Relaxed surfaces of TaY4N5 (C2/m)

Miller indices refer to the conventional cell with roughly a = 11.2 Å, b = 3.3 Å, c = 8.3 Å, beta = 119.5°. A slab's termination, or an adsorbate's site, needn't be the most stable one. Unless it was free, the lattice is the bulk crystal's, which may come from another functional.

A (31-2) slab (25 N, 5 Ta and 20 Y atoms), relaxed in r2SCAN:
50
Lattice="7.5201 0 0 -0.0179 7.5275 0 0 0 25.0846" pbc="T T F"
N 2.019 0.689 7.801
Y 4.611 1.502 7.791
Y 1.468 2.951 7.77
N 3.762 3.754 7.754
Y 6.035 4.545 7.847
N 0.674 5.492 7.816
Y 2.939 6.031 7.768
N 5.494 6.848 7.843
N 6.808 2.129 7.958
Ta -0.011 7.524 8.101
N 0.001 0.079 10.084
N 4.675 1.521 10.11
N 1.356 2.962 10.089
N 3.012 6.006 10.082
Y 2.311 0.756 10.185
Ta 6.772 2.277 10.184
Y 3.775 3.739 10.156
N 6.048 4.39 10.244
Y 0.74 5.241 10.196
Y 5.259 6.724 10.239
N 6.745 2.38 12.437
Y 7.501 0.005 12.511
N 2.269 0.729 12.542
Y 1.507 2.996 12.523
N 3.921 3.773 12.528
Ta 6.02 4.492 12.542
Y 4.557 1.452 12.574
N 0.599 5.211 12.557
Y 3.013 5.989 12.562
N 5.295 6.604 12.647
Y 6.781 2.261 14.845
N 5.992 4.595 14.841
Y 2.227 0.701 14.899
Y 3.78 3.744 14.888
Y 0.745 5.246 14.929
Ta 5.268 6.707 14.9
N 4.537 1.378 15.001
N 1.508 2.979 15.003
N 3.164 6.022 14.995
N 7.365 7.464 14.975
Ta 4.531 1.461 16.983
N 5.232 6.856 17.126
N 6.546 2.137 17.242
Y 6.005 4.44 17.237
N 2.519 0.768 17.284
Y 1.581 2.953 17.316
N 3.846 3.493 17.269
N 0.758 5.23 17.331
Y 3.052 6.034 17.314
Y 7.429 7.482 17.293

A (101) slab (25 N, 5 Ta and 20 Y atoms), relaxed in r2SCAN:
50
Lattice="3.3587 0 0 0 16.8911 0 0 0 25.1643" pbc="T T F"
Y 1.679 1.673 7.826
N 0 3.404 7.83
Y 1.679 5.108 7.831
Y 1.679 15.127 7.849
N 0 16.835 7.822
Y 1.679 8.527 7.87
N 0 10.36 7.871
N 0 13.252 7.911
N 0 6.84 7.996
Ta 1.679 11.816 8.147
N 1.679 5.248 10.118
N 1.679 11.796 10.095
Y 0 0.028 10.226
Y 0 3.421 10.2
Ta 0 6.77 10.198
N 1.679 8.287 10.152
N 1.679 15.201 10.166
N 1.679 1.732 10.296
Y 0 10.03 10.255
Y 0 13.561 10.313
N 0 6.716 12.375
Y 1.679 5.017 12.517
Y 1.679 8.429 12.546
N 0 0.202 12.594
Ta 1.679 1.702 12.582
N 0 3.202 12.57
N 0 10.148 12.582
Y 1.679 11.867 12.618
Y 1.679 15.279 12.647
N 0 13.58 12.789
N 1.679 1.673 14.868
Y 0 3.377 14.938
Y 0 6.735 14.851
Y 0 10.266 14.909
N 1.679 5.095 14.998
N 1.679 12.009 15.013
Ta 0 13.526 14.966
N 1.679 15.048 15.046
Y 0 16.875 14.964
N 1.679 8.5 15.069
Ta 1.679 8.479 17.018
N 0 13.456 17.168
N 0 0.001 17.334
Y 1.679 1.732 17.338
N 0 3.46 17.342
Y 1.679 5.169 17.315
N 0 7.044 17.253
N 0 9.936 17.293
Y 1.679 11.769 17.295
Y 1.679 15.188 17.333

A (201) slab (20 N, 4 Ta and 16 Y atoms), relaxed in r2SCAN with the first 15 atoms held:
40
Lattice="3.3587 0 0 1.6793 12.0646 0 0 0 28.2202" pbc="T T F"
Y 3.359 11.873 11.938
N 1.679 10.24 12.43
Y 3.359 8.532 12.599
N 1.679 6.858 12.927
Y 3.359 5.184 13.255
N 1.679 3.476 13.424
Y 3.359 1.843 13.915
N 1.679 0.057 14.305
Ta 1.679 10.642 14.59
N 3.359 9.163 14.876
Y 1.679 7.377 15.265
N 3.359 5.744 15.757
Y 1.679 4.036 15.926
N 3.359 2.362 16.254
Y 1.679 0.688 16.582
N 1.679 8.531 7.778
Ta 3.359 7.526 8.193
N 1.679 5.894 8.328
Y 3.359 4.282 8.631
N 1.679 2.679 9.156
Y 3.359 1.01 9.293
N 3.359 11.442 9.623
Y 1.679 9.803 9.726
N 3.359 7.992 10.118
Y 1.679 6.274 10.659
N 3.359 4.544 10.941
Ta 1.679 3.077 11.285
N 3.359 1.58 11.521
N 1.679 11.046 16.798
Y 3.359 9.416 17.226
N 1.679 7.646 17.646
Ta 3.359 6.123 17.899
N 1.679 4.676 18.258
Y 3.359 2.775 18.615
N 1.679 1.134 18.876
Y 1.679 11.574 19.25
N 3.359 9.898 19.544
Y 1.679 8.294 19.855
N 3.359 6.573 20.023
Y 1.679 5.102 20.532
